Relaxed surfaces of CrMo2GaO8 (Cmm2)

Miller indices refer to the conventional cell with roughly a = 6.5 Å, b = 6.5 Å, c = 6.0 Å. A slab's termination, or an adsorbate's site, needn't be the most stable one. Unless it was free, the lattice is the bulk crystal's, which may come from another functional.

A (100) slab with OH added as an adsorbate (3 Cr, 3 Ga, 1 H, 6 Mo and 25 O atoms, net moment 14 μB), relaxed in r2SCAN+U with the first 12 atoms held:
38
Lattice="6.1673 0 0 0 6.4271 0 0 0 23.5966" pbc="T T F"
O 4.611 0.008 5.964
O 1.665 0.019 6.189
Mo 3.24 0.053 7.046
O 0 2.014 7.126
O 3.106 4.418 7.097
O 3.193 1.965 7.212
O 6.1 4.493 7.19
Cr 0.024 0.01 7.316
Mo 1.504 3.232 7.416
Ga 4.663 3.266 7.442
O 4.5 6.385 8.523
O 1.55 6.424 8.65
O 1.518 3.164 9.294
O 4.631 3.197 9.316
O 6.053 1.226 10.542
O 3.021 1.287 10.548
O 2.998 5.082 10.537
O 6.064 5.156 10.543
Mo 1.347 6.408 10.536
Ga 4.519 6.393 10.53
Mo 3.144 3.181 10.559
Cr 6.152 3.196 10.566
O 4.635 3.219 11.756
O 1.539 3.179 11.91
O 1.55 6.413 12.432
O 4.509 6.386 12.529
Ga 4.612 3.234 13.599
Cr 0.012 0.025 13.724
O 3.152 1.958 13.784
O 6.09 1.994 13.803
Mo 1.449 3.248 13.85
O 3.117 4.458 13.88
O 6.119 4.473 13.873
Mo 3.224 0.037 13.991
O 1.655 0.05 14.877
O 4.603 0.026 15.07
O 1.615 2.955 15.691
H 1.663 2.077 16.089

A (100) slab with O added as an adsorbate (3 Cr, 3 Ga, 6 Mo and 25 O atoms, net moment 13 μB), relaxed in r2SCAN+U with the first 12 atoms held:
37
Lattice="6.1673 0 0 0 6.4271 0 0 0 23.5966" pbc="T T F"
O 4.611 0.008 5.964
O 1.665 0.019 6.189
Mo 3.24 0.053 7.046
O 0 2.014 7.126
O 3.106 4.418 7.097
O 3.193 1.965 7.212
O 6.1 4.493 7.19
Cr 0.024 0.01 7.316
Mo 1.504 3.232 7.416
Ga 4.663 3.266 7.442
O 4.5 6.385 8.523
O 1.55 6.424 8.65
O 1.482 3.159 9.274
O 4.592 3.207 9.31
Ga 4.429 0.008 10.514
Mo 1.294 0.09 10.533
O 2.945 1.233 10.497
O 6.072 1.265 10.492
O 2.973 5.131 10.503
O 0.056 5.161 10.514
Cr 6.121 3.239 10.553
Mo 3.038 3.26 10.608
O 4.592 3.185 11.727
O 1.519 3.181 11.773
O 1.545 0.011 12.375
O 4.551 6.389 12.449
Ga 4.666 3.19 13.585
Cr 0.008 6.403 13.712
O 3.156 1.933 13.805
O 6.121 1.942 13.829
O 3.144 4.443 13.792
O 6.126 4.433 13.821
Mo 3.229 6.405 13.97
Mo 1.495 3.184 14.144
O 1.68 6.401 14.833
O 4.617 6.398 15.027
O 1.611 3.184 15.801

A (100) slab with O added as an adsorbate (3 Cr, 3 Ga, 6 Mo and 25 O atoms, net moment 13 μB), relaxed in r2SCAN+U with the first 12 atoms held:
37
Lattice="6.1673 0 0 0 6.4271 0 0 0 23.5966" pbc="T T F"
O 4.611 0.008 5.964
O 1.665 0.019 6.189
Mo 3.24 0.053 7.046
O 0 2.014 7.126
O 3.106 4.418 7.097
O 3.193 1.965 7.212
O 6.1 4.493 7.19
Cr 0.024 0.01 7.316
Mo 1.504 3.232 7.416
Ga 4.663 3.266 7.442
O 4.5 6.385 8.523
O 1.55 6.424 8.65
O 1.549 3.179 9.28
O 4.514 3.206 9.321
O 6.06 1.243 10.522
Cr 6.123 3.208 10.499
O 6.062 5.16 10.537
Mo 1.364 6.417 10.548
Ga 4.535 6.41 10.513
O 3.049 1.287 10.561
O 3.039 5.099 10.554
Mo 3.099 3.196 10.726
O 1.596 3.195 11.712
O 4.595 3.19 11.792
O 1.575 6.415 12.419
O 4.534 6.409 12.555
Ga 4.728 3.198 13.692
Cr 0.077 6.41 13.762
O 0.031 1.964 13.895
O 3.19 1.972 13.922
O 0.031 4.43 13.89
O 3.191 4.422 13.919
Mo 3.295 6.411 14.033
Mo 1.557 3.197 14.346
O 1.715 6.41 14.877
O 4.665 6.41 15.112
O 1.586 3.2 15.999

A (100) slab with O2H added as an adsorbate (3 Cr, 3 Ga, 1 H, 6 Mo and 26 O atoms, net moment 14 μB), relaxed in r2SCAN+U with the first 12 atoms held:
39
Lattice="6.1673 0 0 0 6.4271 0 0 0 23.5966" pbc="T T F"
O 4.611 0.008 5.964
O 1.665 0.019 6.189
Mo 3.24 0.053 7.046
O 0 2.014 7.126
O 3.106 4.418 7.097
O 3.193 1.965 7.212
O 6.1 4.493 7.19
Cr 0.024 0.01 7.316
Mo 1.504 3.232 7.416
Ga 4.663 3.266 7.442
O 4.5 6.385 8.523
O 1.55 6.424 8.65
O 1.521 3.183 9.293
O 4.631 3.204 9.317
O 6.057 1.241 10.526
O 3.004 1.303 10.549
O 3.005 5.096 10.548
O 6.054 5.168 10.549
Mo 1.343 6.418 10.537
Ga 4.517 6.422 10.542
Mo 3.151 3.205 10.559
Cr 6.147 3.214 10.561
O 4.64 3.182 11.765
O 1.533 3.194 11.893
O 1.522 6.422 12.435
O 4.508 6.422 12.534
Ga 4.578 3.2 13.622
Cr 6.15 6.414 13.741
O 3.106 1.952 13.823
Mo 1.426 3.197 13.806
O 3.099 4.46 13.769
O 6.08 1.965 13.889
O 6.086 4.432 13.87
Mo 3.191 6.411 13.995
O 1.637 6.405 14.881
O 4.573 6.397 15.073
O 1.755 3.258 15.701
O 3.065 3.24 16.219
H 2.943 3.738 17.04

A (100) slab with O2H added as an adsorbate (3 Cr, 3 Ga, 1 H, 6 Mo and 26 O atoms, net moment 14 μB), relaxed in r2SCAN+U with the first 12 atoms held:
39
Lattice="6.1673 0 0 0 6.4271 0 0 0 23.5966" pbc="T T F"
O 4.611 0.008 5.964
O 1.665 0.019 6.189
Mo 3.24 0.053 7.046
O 0 2.014 7.126
O 3.106 4.418 7.097
O 3.193 1.965 7.212
O 6.1 4.493 7.19
Cr 0.024 0.01 7.316
Mo 1.504 3.232 7.416
Ga 4.663 3.266 7.442
O 4.5 6.385 8.523
O 1.55 6.424 8.65
O 1.522 3.183 9.293
O 4.633 3.203 9.317
O 6.058 1.24 10.526
O 3.004 1.303 10.55
O 3.006 5.095 10.546
O 6.056 5.167 10.547
Mo 1.344 6.416 10.535
Ga 4.519 6.421 10.541
Mo 3.154 3.205 10.56
Cr 6.149 3.213 10.561
O 4.643 3.182 11.766
O 1.534 3.195 11.894
O 1.524 6.417 12.434
O 4.513 6.419 12.531
Ga 4.581 3.194 13.625
Cr 6.153 6.411 13.739
O 3.104 1.944 13.808
Mo 1.428 3.192 13.807
O 3.104 4.455 13.764
O 6.082 1.96 13.889
O 6.089 4.427 13.875
Mo 3.191 6.408 13.989
O 1.639 6.4 14.879
O 4.57 6.399 15.072
O 1.782 3.259 15.697
O 3.094 3.19 16.206
H 3.038 3.819 16.941

A (100) slab with O2H added as an adsorbate (3 Cr, 3 Ga, 1 H, 6 Mo and 26 O atoms, net moment 14 μB), relaxed in r2SCAN+U with the first 12 atoms held:
39
Lattice="6.1673 0 0 0 6.4271 0 0 0 23.5966" pbc="T T F"
O 4.611 0.008 5.964
O 1.665 0.019 6.189
Mo 3.24 0.053 7.046
O 0 2.014 7.126
O 3.106 4.418 7.097
O 3.193 1.965 7.212
O 6.1 4.493 7.19
Cr 0.024 0.01 7.316
Mo 1.504 3.232 7.416
Ga 4.663 3.266 7.442
O 4.5 6.385 8.523
O 1.55 6.424 8.65
O 1.513 3.183 9.296
O 4.627 3.205 9.319
O 6.057 1.233 10.53
O 3.007 1.305 10.538
O 3.006 5.097 10.534
Mo 1.346 6.413 10.531
Ga 4.517 6.415 10.523
Mo 3.14 3.202 10.564
Cr 6.15 3.203 10.574
O 6.061 5.164 10.562
O 4.63 3.2 11.753
O 1.528 3.185 11.936
O 1.578 6.418 12.428
O 4.506 0.005 12.515
Ga 4.66 3.185 13.593
Cr 0.021 0.011 13.703
O 6.113 1.945 13.718
O 3.173 4.453 13.784
O 3.159 1.983 13.911
Mo 1.499 3.229 13.879
O 6.134 4.443 13.905
Mo 3.232 6.426 13.978
O 1.664 6.4 14.864
O 4.618 6.411 15.052
O 1.142 2.683 15.724
O 1.817 3.919 15.992
H 1.095 4.564 16.127

A (100) slab with O2H added as an adsorbate (3 Cr, 3 Ga, 1 H, 6 Mo and 26 O atoms, net moment 14 μB), relaxed in r2SCAN+U with the first 12 atoms held:
39
Lattice="6.1673 0 0 0 6.4271 0 0 0 23.5966" pbc="T T F"
O 4.611 0.008 5.964
O 1.665 0.019 6.189
Mo 3.24 0.053 7.046
O 0 2.014 7.126
O 3.106 4.418 7.097
O 3.193 1.965 7.212
O 6.1 4.493 7.19
Cr 0.024 0.01 7.316
Mo 1.504 3.232 7.416
Ga 4.663 3.266 7.442
O 4.5 6.385 8.523
O 1.55 6.424 8.65
O 1.524 3.17 9.293
O 4.633 3.197 9.316
O 6.056 1.233 10.533
O 2.999 5.082 10.544
O 6.058 5.16 10.537
Mo 1.344 6.411 10.536
Ga 4.52 6.402 10.541
O 3.013 1.29 10.554
Mo 3.155 3.188 10.56
Cr 6.15 3.203 10.559
O 4.644 3.191 11.766
O 1.536 3.19 11.895
O 1.52 6.406 12.432
O 4.514 6.395 12.531
Ga 4.578 3.201 13.624
Cr 6.155 6.411 13.741
O 3.11 1.932 13.764
Mo 1.425 3.199 13.805
O 3.1 4.449 13.803
O 6.086 1.967 13.885
O 6.084 4.434 13.88
Mo 3.196 6.416 13.99
O 1.642 6.42 14.876
O 4.571 6.423 15.077
O 1.793 3.118 15.689
O 3.104 3.189 16.205
H 3.096 2.438 16.818

A (100) slab (3 Cr, 3 Ga, 6 Mo and 24 O atoms, net moment 15 μB), relaxed in r2SCAN+U with the first 12 atoms held:
36
Lattice="6.1673 0 0 0 6.4271 0 0 0 23.5966" pbc="T T F"
O 4.611 0.008 5.964
O 1.665 0.019 6.189
Mo 3.24 0.053 7.046
O 0 2.014 7.126
O 3.106 4.418 7.097
O 3.193 1.965 7.212
O 6.1 4.493 7.19
Cr 0.024 0.01 7.316
Mo 1.504 3.232 7.416
Ga 4.663 3.266 7.442
O 4.5 6.385 8.523
O 1.55 6.424 8.65
O 1.522 3.17 9.289
O 4.631 3.194 9.311
O 6.056 1.235 10.548
O 3.03 1.282 10.549
Mo 3.153 3.189 10.549
Cr 6.136 3.213 10.548
O 3.01 5.086 10.548
O 6.059 5.168 10.547
Mo 1.354 6.418 10.549
Ga 4.523 6.404 10.548
O 1.522 3.171 11.807
O 4.632 3.194 11.786
O 1.548 6.422 12.446
O 4.5 6.383 12.574
Mo 1.505 3.232 13.681
Ga 4.663 3.266 13.655
Cr 0.025 0.009 13.782
O 3.194 1.964 13.883
O 6.1 4.493 13.909
O 0.001 2.014 13.97
O 3.107 4.417 14
Mo 3.241 0.052 14.052
O 1.665 0.019 14.907
O 4.612 0.008 15.135
